Relaxed structures: I4/mcm Cr5B3(001) on Pnma IrGe(001)

2 cells of Cr5B3(001) on 3 of IrGe(001), with [100] along [100]; the film is strained by +2.9% and −1.5% in the plane and −0.2% along its normal. The learned potential PET-MAD placed the film on the substrate, for up to three pairs of terminations. DFT then relaxed up to 6 Å on each side of the interface, with the rest of the substrate held and the rest of the film rigid, and the same atoms of each slab alone.

The interface (36 B, 60 Cr, 24 Ge and 24 Ir atoms), relaxed in r2SCAN+rVV10:
144
Lattice="0 5.5598 0 -10.6524 0 0 0 0 40.32" pbc="T T F"
Ge -9.763 1.665 7.117
Ge -6.212 1.665 7.117
Ge -2.662 1.665 7.117
Ir -7.991 0.021 7.823
Ir -4.441 0.021 7.823
Ir -0.89 0.021 7.823
Ir -7.989 2.823 8.259
Ir -4.438 2.823 8.259
Ir -0.887 2.823 8.259
Ge -9.765 4.479 9.084
Ge -6.214 4.479 9.084
Ge -2.663 4.479 9.084
Ge -7.99 1.095 10.057
Ge -4.439 1.095 10.057
Ge -0.888 1.095 10.057
Ir -9.766 2.783 10.868
Ir -6.215 2.783 10.868
Ir -2.665 2.783 10.868
Ir -9.765 0.006 11.386
Ir -6.215 0.006 11.386
Ir -2.664 0.006 11.386
Ge -7.989 3.842 12.218
Ge -4.439 3.842 12.218
Ge -0.888 3.842 12.218
Ge -9.765 1.717 13.191
Ge -6.214 1.717 13.191
Ge -2.663 1.717 13.191
Ir -4.405 0 13.997
Ir -8.01 5.551 13.988
Ir -0.918 5.551 14.063
Ir -7.995 2.762 14.538
Ir -4.434 2.793 14.498
Ir -0.898 2.779 14.56
Ge -9.754 4.439 15.348
Ge -6.213 4.483 15.269
Ge -2.679 4.441 15.427
Ge -7.866 0.966 16.265
Ge -0.816 1.046 16.325
Ge -4.423 1.207 16.272
Ir -6.392 2.746 17.008
Ir -2.363 2.64 17.319
Ir -9.838 2.881 17.356
Ir -5.971 5.492 17.711
Ir -9.615 0.258 17.753
Ir -3.046 5.518 17.822
Ge -4.455 3.42 18.132
Ge -0.907 4.395 18.136
Ge -7.958 3.885 18.45
Cr -9.031 1.863 19.85
Cr -7.053 0.104 19.897
Cr -3.533 1.87 19.885
Cr -6.226 2.747 19.876
Cr -1.004 2.754 19.934
Cr -1.697 0.071 20.041
Cr -9.739 4.737 19.986
Cr -4.325 4.855 20.015
Cr -7.994 3.774 21.202
B -8.616 0.339 21.31
Cr -5.332 1.016 21.31
B -7.4 1.666 21.258
B -10.044 3.097 21.283
B -4.691 3.136 21.264
Cr -2.657 3.784 21.342
B -5.957 4.418 21.251
B -0.628 4.39 21.343
B -3.271 0.366 21.391
Cr -0.006 0.985 21.371
B -2.052 1.663 21.355
Cr -7.082 0.033 22.738
Cr -8.89 1.961 22.745
Cr -6.241 2.836 22.746
Cr -1.75 0.04 22.804
Cr -3.594 1.974 22.766
Cr -0.904 2.817 22.787
Cr -9.733 4.704 22.772
Cr -4.445 4.716 22.78
B -10.639 0.992 23.781
B -5.343 0.998 23.77
B -7.987 3.773 23.77
B -2.672 3.774 23.786
Cr -8.903 0.036 24.8
Cr -3.576 0.036 24.8
Cr -7.084 1.954 24.8
Cr -1.758 1.954 24.8
Cr -9.747 2.815 24.8
Cr -4.421 2.815 24.8
Cr -6.24 4.734 24.8
Cr -0.914 4.734 24.8
B -7.362 0.346 26.236
B -2.035 0.346 26.236
Cr -5.331 0.995 26.236
Cr -0.004 0.995 26.236
B -8.625 1.643 26.235
B -3.299 1.643 26.235
B -5.963 3.124 26.235
B -0.637 3.124 26.235
Cr -7.993 3.774 26.236
Cr -2.667 3.774 26.236
B -10.024 4.425 26.235
B -4.697 4.425 26.235
Cr -8.903 0.036 27.671
Cr -3.576 0.036 27.671
Cr -7.084 1.954 27.671
Cr -1.758 1.954 27.671
Cr -9.748 2.817 27.671
Cr -4.422 2.817 27.671
Cr -6.239 4.732 27.671
Cr -0.913 4.732 27.671
B -5.331 0.995 28.688
B -0.005 0.995 28.688
B -7.993 3.774 28.689
B -2.667 3.774 28.689
Cr -7.085 0.036 29.707
Cr -1.759 0.036 29.707
Cr -8.902 1.956 29.706
Cr -3.576 1.956 29.706
Cr -6.239 2.816 29.707
Cr -0.912 2.816 29.707
Cr -9.749 4.735 29.707
Cr -4.423 4.735 29.707
Cr -5.33 0.996 31.048
Cr -0.004 0.996 31.048
Cr -7.995 3.775 31.049
Cr -2.669 3.775 31.049
B -8.609 0.357 31.196
B -3.283 0.357 31.196
B -7.378 1.633 31.196
B -2.052 1.633 31.196
B -10.041 3.136 31.198
B -4.715 3.136 31.198
B -5.947 4.412 31.198
B -0.621 4.412 31.198
Cr -8.953 2.006 32.6
Cr -3.626 2.006 32.6
Cr -6.293 2.764 32.599
Cr -0.967 2.764 32.599
Cr -9.695 4.787 32.598
Cr -4.369 4.787 32.598
Cr -7.033 5.546 32.599
Cr -1.707 5.546 32.599
B -5.329 0.996 33.199
B -0.003 0.996 33.199
B -7.992 3.777 33.201
B -2.666 3.777 33.201

The strained slab of I4/mcm Cr5B3(001) alone (36 B and 60 Cr atoms), relaxed in r2SCAN+rVV10:
96
Lattice="0 5.5598 0 -10.6524 0 0 0 0 26.88" pbc="T T F"
Cr -7.081 0.024 6.843
Cr -1.755 0.024 6.843
Cr -9.01 1.92 6.843
Cr -3.684 1.92 6.843
Cr -6.347 2.804 6.843
Cr -1.021 2.804 6.843
Cr -9.744 4.7 6.843
Cr -4.418 4.7 6.843
Cr -5.382 0.972 8.11
Cr -0.056 0.972 8.11
Cr -8.046 3.752 8.11
Cr -2.719 3.752 8.109
B -8.659 0.32 8.163
B -3.333 0.32 8.163
B -7.432 1.624 8.163
B -2.106 1.624 8.163
B -10.095 3.1 8.163
B -4.769 3.1 8.163
B -5.996 4.404 8.164
B -0.669 4.404 8.164
Cr -7.133 0.019 9.624
Cr -1.807 0.019 9.624
Cr -8.958 1.925 9.624
Cr -3.632 1.925 9.624
Cr -6.295 2.799 9.624
Cr -0.969 2.799 9.625
Cr -9.796 4.705 9.625
Cr -4.47 4.705 9.625
B -5.382 0.972 10.624
B -0.056 0.972 10.624
B -8.046 3.752 10.624
B -2.719 3.752 10.624
Cr -8.955 0.013 11.652
Cr -3.628 0.013 11.652
Cr -7.136 1.931 11.652
Cr -1.81 1.931 11.652
Cr -9.799 2.792 11.652
Cr -4.473 2.792 11.652
Cr -6.292 4.711 11.652
Cr -0.966 4.711 11.652
B -7.414 0.324 13.088
B -2.087 0.324 13.088
Cr -5.383 0.972 13.087
Cr -0.056 0.972 13.087
B -8.677 1.62 13.087
B -3.351 1.62 13.087
B -6.015 3.102 13.087
B -0.689 3.102 13.087
Cr -8.045 3.751 13.087
Cr -2.719 3.751 13.087
B -10.076 4.402 13.087
B -4.75 4.402 13.087
Cr -8.955 0.013 14.523
Cr -3.628 0.013 14.523
Cr -7.136 1.931 14.523
Cr -1.81 1.931 14.523
Cr -9.8 2.795 14.523
Cr -4.474 2.795 14.523
Cr -6.291 4.709 14.523
Cr -0.965 4.709 14.523
B -5.383 0.972 15.54
B -0.057 0.972 15.54
B -8.045 3.751 15.541
B -2.719 3.751 15.541
Cr -7.137 0.013 16.559
Cr -1.811 0.013 16.559
Cr -8.954 1.933 16.558
Cr -3.628 1.933 16.558
Cr -6.29 2.794 16.559
Cr -0.964 2.794 16.559
Cr -9.801 4.712 16.559
Cr -4.475 4.712 16.559
Cr -5.382 0.973 17.9
Cr -0.056 0.973 17.9
Cr -8.047 3.752 17.901
Cr -2.721 3.752 17.901
B -8.661 0.335 18.048
B -3.335 0.335 18.048
B -7.43 1.61 18.048
B -2.104 1.61 18.048
B -10.093 3.113 18.049
B -4.767 3.113 18.049
B -5.999 4.389 18.049
B -0.673 4.389 18.049
Cr -9.747 4.765 19.45
Cr -4.421 4.765 19.45
Cr -9.005 1.984 19.452
Cr -3.678 1.984 19.452
Cr -6.345 2.741 19.451
Cr -1.019 2.741 19.451
Cr -7.085 5.523 19.451
Cr -1.759 5.523 19.451
B -5.381 0.974 20.051
B -0.055 0.974 20.051
B -8.044 3.754 20.053
B -2.718 3.754 20.053

The interface (36 B, 60 Cr, 24 Ge and 24 Ir atoms), relaxed in r2SCAN+rVV10:
144
Lattice="0 5.5598 0 -10.6524 0 0 0 0 40.32" pbc="T T F"
Ge -9.763 1.665 7.014
Ge -6.212 1.665 7.014
Ge -2.662 1.665 7.014
Ir -7.991 0.021 7.719
Ir -4.441 0.021 7.719
Ir -0.89 0.021 7.719
Ir -7.989 2.823 8.156
Ir -4.438 2.823 8.156
Ir -0.887 2.823 8.156
Ge -9.765 4.479 8.98
Ge -6.214 4.479 8.98
Ge -2.663 4.479 8.98
Ge -7.99 1.095 9.953
Ge -4.439 1.095 9.953
Ge -0.888 1.095 9.953
Ir -9.766 2.783 10.765
Ir -6.215 2.783 10.765
Ir -2.665 2.783 10.765
Ir -9.765 0.006 11.282
Ir -6.215 0.006 11.282
Ir -2.664 0.006 11.282
Ge -7.989 3.842 12.115
Ge -4.439 3.842 12.115
Ge -0.888 3.842 12.115
Ge -9.765 1.717 13.087
Ge -6.214 1.717 13.087
Ge -2.663 1.717 13.087
Ir -0.87 0.002 13.863
Ir -4.471 5.55 13.871
Ir -7.996 5.549 13.972
Ir -4.448 2.763 14.438
Ir -0.894 2.8 14.408
Ir -7.975 2.785 14.463
Ge -2.684 4.467 15.194
Ge -6.198 4.412 15.317
Ge -9.79 4.47 15.3
Ge -0.949 1.133 16.103
Ge -4.359 0.971 16.155
Ge -7.979 1.054 16.226
Ir -2.846 2.701 16.953
Ir -9.534 2.733 17.11
Ir -6.087 0.092 17.589
Ir -6.459 2.798 17.575
Ir -2.498 5.432 17.6
Ir -10.254 0.085 17.797
Ge -0.906 3.435 18.104
Ge -8.174 4.459 18.124
Ge -4.413 3.87 18.44
B -1.726 1.114 19.073
B -7.093 1.193 19.106
Cr -10.634 1.998 19.918
Cr -8.088 2.834 19.941
Cr -2.669 2.852 19.905
Cr -8.831 0.171 20.039
Cr -3.509 0.17 19.973
Cr -5.38 2.022 19.954
Cr -6.197 4.866 20.008
Cr -0.778 4.915 20.01
Cr -1.778 1.092 21.343
B -3.812 1.765 21.335
B -6.487 3.213 21.318
B -1.136 3.221 21.309
Cr -4.443 3.883 21.328
B -2.398 4.504 21.297
B -5.057 0.442 21.359
B -10.378 0.457 21.407
Cr -7.092 1.084 21.385
B -9.145 1.758 21.389
Cr -9.764 3.878 21.442
B -7.734 4.499 21.359
Cr -8.851 0.143 22.831
Cr -3.523 0.138 22.8
Cr -5.338 2.055 22.798
Cr -0.032 2.058 22.805
Cr -7.999 2.929 22.81
Cr -2.676 2.935 22.793
Cr -6.189 4.805 22.814
Cr -0.882 4.809 22.813
B -7.09 1.091 23.819
B -1.782 1.094 23.817
B -9.766 3.871 23.83
B -4.433 3.87 23.815
Cr -5.347 0.132 24.841
Cr -0.021 0.132 24.841
Cr -8.855 2.05 24.841
Cr -3.529 2.05 24.841
Cr -6.191 2.912 24.841
Cr -0.865 2.912 24.841
Cr -8.011 4.83 24.841
Cr -2.684 4.83 24.841
B -9.132 0.443 26.277
B -3.806 0.443 26.277
Cr -7.101 1.091 26.277
Cr -1.775 1.091 26.277
B -10.396 1.739 26.276
B -5.07 1.739 26.276
B -7.733 3.221 26.276
B -2.407 3.221 26.276
Cr -9.764 3.871 26.277
Cr -4.437 3.871 26.277
B -6.468 4.521 26.276
B -1.142 4.521 26.276
Cr -5.347 0.132 27.712
Cr -0.021 0.132 27.712
Cr -8.855 2.05 27.713
Cr -3.528 2.05 27.713
Cr -6.193 2.914 27.712
Cr -0.866 2.914 27.712
Cr -8.009 4.828 27.712
Cr -2.683 4.828 27.712
B -7.1 1.091 28.725
B -1.774 1.091 28.725
B -9.762 3.871 28.713
B -4.436 3.871 28.713
Cr -8.855 0.12 29.733
Cr -3.529 0.12 29.733
Cr -5.345 2.063 29.732
Cr -0.019 2.063 29.732
Cr -8.011 2.923 29.738
Cr -2.685 2.923 29.738
Cr -6.19 4.821 29.739
Cr -0.864 4.821 29.739
Cr -7.099 1.093 31.112
Cr -1.773 1.093 31.112
B -10.38 0.445 31.182
B -5.054 0.445 31.182
B -9.146 1.737 31.181
B -3.82 1.737 31.181
B -6.48 3.231 31.226
B -1.154 3.231 31.226
B -7.72 4.51 31.223
B -2.394 4.51 31.223
Cr -9.762 3.871 31.256
Cr -4.436 3.871 31.256
Cr -8.807 0.172 32.556
Cr -3.481 0.172 32.556
Cr -5.39 2.008 32.557
Cr -0.064 2.008 32.557
Cr -8.028 2.849 32.566
Cr -2.702 2.849 32.566
Cr -6.178 4.896 32.564
Cr -0.851 4.896 32.564
B -7.101 1.092 33.267
B -1.775 1.092 33.267

The strained slab of I4/mcm Cr5B3(001) alone (36 B and 60 Cr atoms), relaxed in r2SCAN+rVV10:
96
Lattice="0 5.5598 0 -10.6524 0 0 0 0 28" pbc="T T F"
B -7.169 0.958 6.976
B -1.842 0.958 6.976
Cr -8.86 0.026 7.726
Cr -3.534 0.026 7.726
Cr -5.477 1.891 7.726
Cr -0.151 1.891 7.726
Cr -8.112 2.707 7.717
Cr -2.786 2.707 7.717
Cr -6.225 4.77 7.717
Cr -0.899 4.77 7.717
B -6.552 3.097 9.033
B -1.226 3.097 9.033
B -7.785 4.379 9.033
B -2.459 4.379 9.033
B -10.445 0.309 9.075
B -5.119 0.309 9.075
Cr -7.168 0.958 9.132
Cr -1.842 0.958 9.132
B -9.219 1.608 9.075
B -3.892 1.608 9.075
Cr -9.832 3.738 9.068
Cr -4.505 3.738 9.068
Cr -5.408 1.918 10.541
Cr -0.082 1.918 10.541
Cr -8.077 2.809 10.536
Cr -2.751 2.809 10.536
Cr -6.26 4.667 10.536
Cr -0.934 4.667 10.536
Cr -8.929 5.558 10.541
Cr -3.603 5.558 10.541
B -7.168 0.958 11.532
B -1.842 0.958 11.532
B -9.832 3.738 11.556
B -4.505 3.738 11.556
Cr -8.922 1.917 12.565
Cr -3.596 1.917 12.565
Cr -6.259 2.779 12.565
Cr -0.933 2.779 12.565
Cr -8.078 4.697 12.565
Cr -2.752 4.697 12.565
Cr -5.415 5.559 12.565
Cr -0.088 5.559 12.565
B -9.2 0.31 14.001
B -3.874 0.31 14.001
Cr -7.169 0.958 14.001
Cr -1.843 0.958 14.001
B -10.463 1.606 14
B -5.137 1.606 14
B -7.801 3.088 14
B -2.475 3.088 14
Cr -9.831 3.738 14.001
Cr -4.505 3.738 14.001
B -6.536 4.388 14
B -1.209 4.388 14
Cr -8.922 1.917 15.436
Cr -3.596 1.917 15.436
Cr -6.26 2.781 15.436
Cr -0.934 2.781 15.436
Cr -8.077 4.695 15.436
Cr -2.751 4.695 15.436
Cr -5.415 5.559 15.436
Cr -0.088 5.559 15.436
B -7.168 0.958 16.449
B -1.842 0.958 16.449
B -9.83 3.738 16.437
B -4.504 3.738 16.437
Cr -5.413 1.93 17.456
Cr -0.087 1.93 17.456
Cr -8.079 2.79 17.462
Cr -2.752 2.79 17.462
Cr -6.257 4.688 17.462
Cr -0.931 4.688 17.462
Cr -8.923 5.547 17.456
Cr -3.596 5.547 17.456
Cr -7.167 0.96 18.836
Cr -1.841 0.96 18.836
B -10.448 0.312 18.906
B -5.122 0.312 18.906
B -9.214 1.604 18.905
B -3.887 1.604 18.905
B -7.788 4.377 18.947
B -2.462 4.377 18.947
B -6.548 3.098 18.95
B -1.222 3.098 18.95
Cr -9.83 3.738 18.98
Cr -4.504 3.738 18.98
Cr -8.875 0.039 20.28
Cr -3.549 0.039 20.28
Cr -5.457 1.875 20.28
Cr -0.131 1.875 20.28
Cr -8.096 2.716 20.29
Cr -2.77 2.716 20.29
Cr -6.245 4.763 20.288
Cr -0.919 4.763 20.288
B -7.169 0.959 20.991
B -1.843 0.959 20.991

The interface (36 B, 60 Cr, 24 Ge and 24 Ir atoms), relaxed in r2SCAN+rVV10:
144
Lattice="0 5.5598 0 -10.6524 0 0 0 0 40.32" pbc="T T F"
Ge -9.763 1.665 7.262
Ge -6.212 1.665 7.262
Ge -2.662 1.665 7.262
Ir -7.991 0.021 7.968
Ir -4.441 0.021 7.968
Ir -0.89 0.021 7.968
Ir -7.989 2.823 8.404
Ir -4.438 2.823 8.404
Ir -0.887 2.823 8.404
Ge -9.765 4.479 9.229
Ge -6.214 4.479 9.229
Ge -2.663 4.479 9.229
Ge -7.99 1.095 10.202
Ge -4.439 1.095 10.202
Ge -0.888 1.095 10.202
Ir -9.766 2.783 11.013
Ir -6.215 2.783 11.013
Ir -2.665 2.783 11.013
Ir -9.765 0.006 11.531
Ir -6.215 0.006 11.531
Ir -2.664 0.006 11.531
Ge -7.989 3.842 12.363
Ge -4.439 3.842 12.363
Ge -0.888 3.842 12.363
Ge -9.765 1.717 13.336
Ge -6.214 1.717 13.336
Ge -2.663 1.717 13.336
Ir -4.52 0.017 14.132
Ir -0.817 5.554 14.106
Ir -7.976 0.004 14.252
Ir -7.906 2.787 14.712
Ir -4.485 2.801 14.701
Ir -0.927 2.796 14.679
Ge -9.744 4.336 15.411
Ge -2.693 4.606 15.409
Ge -6.186 4.438 15.61
Ge -0.791 1.058 16.327
Ge -7.812 1.12 16.506
Ge -4.532 1.094 16.493
Ir -2.8 2.815 17.085
Ir -9.531 2.646 17.308
Ir -2.569 0.142 17.746
Ir -6.217 5.431 17.972
Ir -6.272 2.582 18.187
Ge -8.479 4.534 18.288
Ir -10.528 0.203 18.41
Ge -0.974 3.299 18.406
Ge -4.261 4.068 18.431
B -9.868 2.046 19.475
B -4.657 2.125 19.575
B -1.787 5.06 19.593
B -7.223 4.978 19.847
Cr -2.867 3.112 20.335
Cr -3.648 0.371 20.386
Cr -8.154 3.085 20.41
Cr -8.978 0.338 20.523
Cr -6.332 1.217 20.451
Cr -0.97 1.211 20.492
Cr -5.582 3.914 20.467
Cr -0.172 3.957 20.517
B -5.199 0.022 21.808
B -2.568 1.524 21.799
B -1.322 2.819 21.844
B -3.962 4.289 21.793
Cr -1.926 4.943 21.848
B -10.532 0.033 21.886
B -7.869 1.506 21.861
Cr -9.909 2.162 21.865
Cr -4.597 2.151 21.868
B -6.642 2.798 21.879
B -9.27 4.28 21.866
Cr -7.242 4.933 21.965
Cr -9.011 0.326 23.331
Cr -3.676 0.319 23.274
Cr -6.335 1.196 23.307
Cr -1.032 1.218 23.295
Cr -8.163 3.1 23.309
Cr -2.846 3.119 23.271
Cr -5.471 3.986 23.3
Cr -0.173 3.99 23.308
B -9.924 2.16 24.325
B -4.578 2.154 24.315
B -7.242 4.933 24.325
B -1.931 4.941 24.311
Cr -5.497 0.339 25.335
Cr -0.171 0.339 25.335
Cr -8.159 1.201 25.335
Cr -2.833 1.201 25.335
Cr -6.341 3.119 25.335
Cr -1.015 3.119 25.335
Cr -9.004 3.981 25.336
Cr -3.678 3.981 25.336
B -9.28 0.03 26.77
B -3.954 0.03 26.77
B -6.618 1.512 26.772
B -1.292 1.512 26.772
Cr -9.913 2.16 26.771
Cr -4.587 2.16 26.771
B -7.882 2.808 26.771
B -2.556 2.808 26.771
B -10.546 4.29 26.77
B -5.22 4.29 26.77
Cr -7.25 4.94 26.771
Cr -1.924 4.94 26.771
Cr -5.495 0.338 28.206
Cr -0.169 0.338 28.206
Cr -8.159 1.202 28.207
Cr -2.833 1.202 28.207
Cr -6.341 3.119 28.207
Cr -1.014 3.119 28.207
Cr -9.005 3.983 28.207
Cr -3.679 3.983 28.207
B -9.912 2.161 29.215
B -4.586 2.161 29.215
B -7.248 4.94 29.215
B -1.922 4.94 29.215
Cr -9.002 0.343 30.223
Cr -3.676 0.343 30.223
Cr -6.339 1.2 30.223
Cr -1.013 1.2 30.223
Cr -8.16 3.122 30.223
Cr -2.834 3.122 30.223
Cr -5.497 3.979 30.224
Cr -0.171 3.979 30.224
B -10.528 0.03 31.684
B -5.201 0.03 31.684
B -7.864 1.513 31.689
B -2.538 1.513 31.689
B -6.634 2.808 31.689
B -1.308 2.808 31.689
B -9.297 4.293 31.688
B -3.971 4.293 31.688
Cr -9.912 2.163 31.755
Cr -4.585 2.163 31.755
Cr -7.248 4.941 31.756
Cr -1.922 4.941 31.756
Cr -8.97 0.313 33.029
Cr -3.644 0.313 33.029
Cr -6.302 1.226 33.029
Cr -0.975 1.226 33.029
Cr -8.198 3.092 33.03
Cr -2.872 3.092 33.03
Cr -5.537 4.015 33.031
Cr -0.211 4.015 33.031

The strained slab of I4/mcm Cr5B3(001) alone (36 B and 60 Cr atoms), relaxed in r2SCAN+rVV10:
96
Lattice="0 5.5598 0 -10.6524 0 0 0 0 26.88" pbc="T T F"
B -10.026 2.185 6.815
B -4.699 2.185 6.815
B -7.362 4.965 6.815
B -2.036 4.965 6.815
Cr -9.067 0.422 7.463
Cr -3.741 0.422 7.463
Cr -6.404 1.168 7.463
Cr -1.078 1.168 7.463
Cr -8.321 3.201 7.463
Cr -2.995 3.201 7.463
Cr -5.658 3.948 7.463
Cr -0.332 3.948 7.463
B -10.642 0.045 8.833
B -5.316 0.046 8.833
B -7.979 1.544 8.833
B -2.653 1.544 8.833
B -6.746 2.826 8.833
B -1.42 2.826 8.833
B -9.409 4.324 8.833
B -4.083 4.324 8.833
Cr -10.026 2.185 8.97
Cr -4.699 2.185 8.97
Cr -7.363 4.964 8.97
Cr -2.037 4.964 8.97
Cr -9.123 0.344 10.324
Cr -3.797 0.344 10.324
Cr -6.46 1.245 10.324
Cr -1.134 1.245 10.324
Cr -8.265 3.124 10.324
Cr -2.939 3.124 10.324
Cr -5.602 4.025 10.324
Cr -0.276 4.025 10.324
B -10.026 2.184 11.345
B -4.699 2.184 11.345
B -7.363 4.964 11.345
B -2.037 4.964 11.345
Cr -5.609 0.364 12.355
Cr -0.283 0.364 12.355
Cr -8.272 1.226 12.355
Cr -2.946 1.226 12.355
Cr -6.453 3.144 12.355
Cr -1.127 3.144 12.355
Cr -9.116 4.005 12.355
Cr -3.79 4.005 12.355
B -9.393 0.055 13.79
B -4.067 0.055 13.79
B -6.731 1.536 13.792
B -1.405 1.536 13.792
Cr -10.026 2.184 13.791
Cr -4.7 2.184 13.791
B -7.994 2.832 13.791
B -2.668 2.832 13.791
B -5.332 4.314 13.79
B -0.006 4.314 13.79
Cr -7.362 4.964 13.791
Cr -2.036 4.964 13.791
Cr -5.608 0.362 15.226
Cr -0.282 0.362 15.226
Cr -8.272 1.226 15.227
Cr -2.946 1.226 15.227
Cr -6.453 3.143 15.227
Cr -1.127 3.143 15.227
Cr -9.117 4.007 15.227
Cr -3.791 4.007 15.227
B -10.025 2.185 16.235
B -4.699 2.185 16.235
B -7.361 4.964 16.235
B -2.035 4.964 16.235
Cr -9.114 0.368 17.243
Cr -3.788 0.368 17.243
Cr -6.452 1.224 17.243
Cr -1.126 1.224 17.243
Cr -8.273 3.147 17.243
Cr -2.946 3.147 17.243
Cr -5.61 4.003 17.244
Cr -0.284 4.003 17.244
B -10.64 0.054 18.704
B -5.314 0.054 18.704
B -7.977 1.537 18.709
B -2.651 1.537 18.709
B -6.747 2.832 18.709
B -1.421 2.832 18.709
B -9.41 4.318 18.708
B -4.083 4.318 18.708
Cr -10.024 2.187 18.775
Cr -4.698 2.187 18.775
Cr -7.361 4.965 18.776
Cr -2.035 4.965 18.776
Cr -9.083 0.338 20.048
Cr -3.756 0.338 20.048
Cr -6.414 1.25 20.049
Cr -1.088 1.25 20.049
Cr -8.31 3.116 20.049
Cr -2.984 3.116 20.049
Cr -5.65 4.04 20.05
Cr -0.323 4.04 20.05
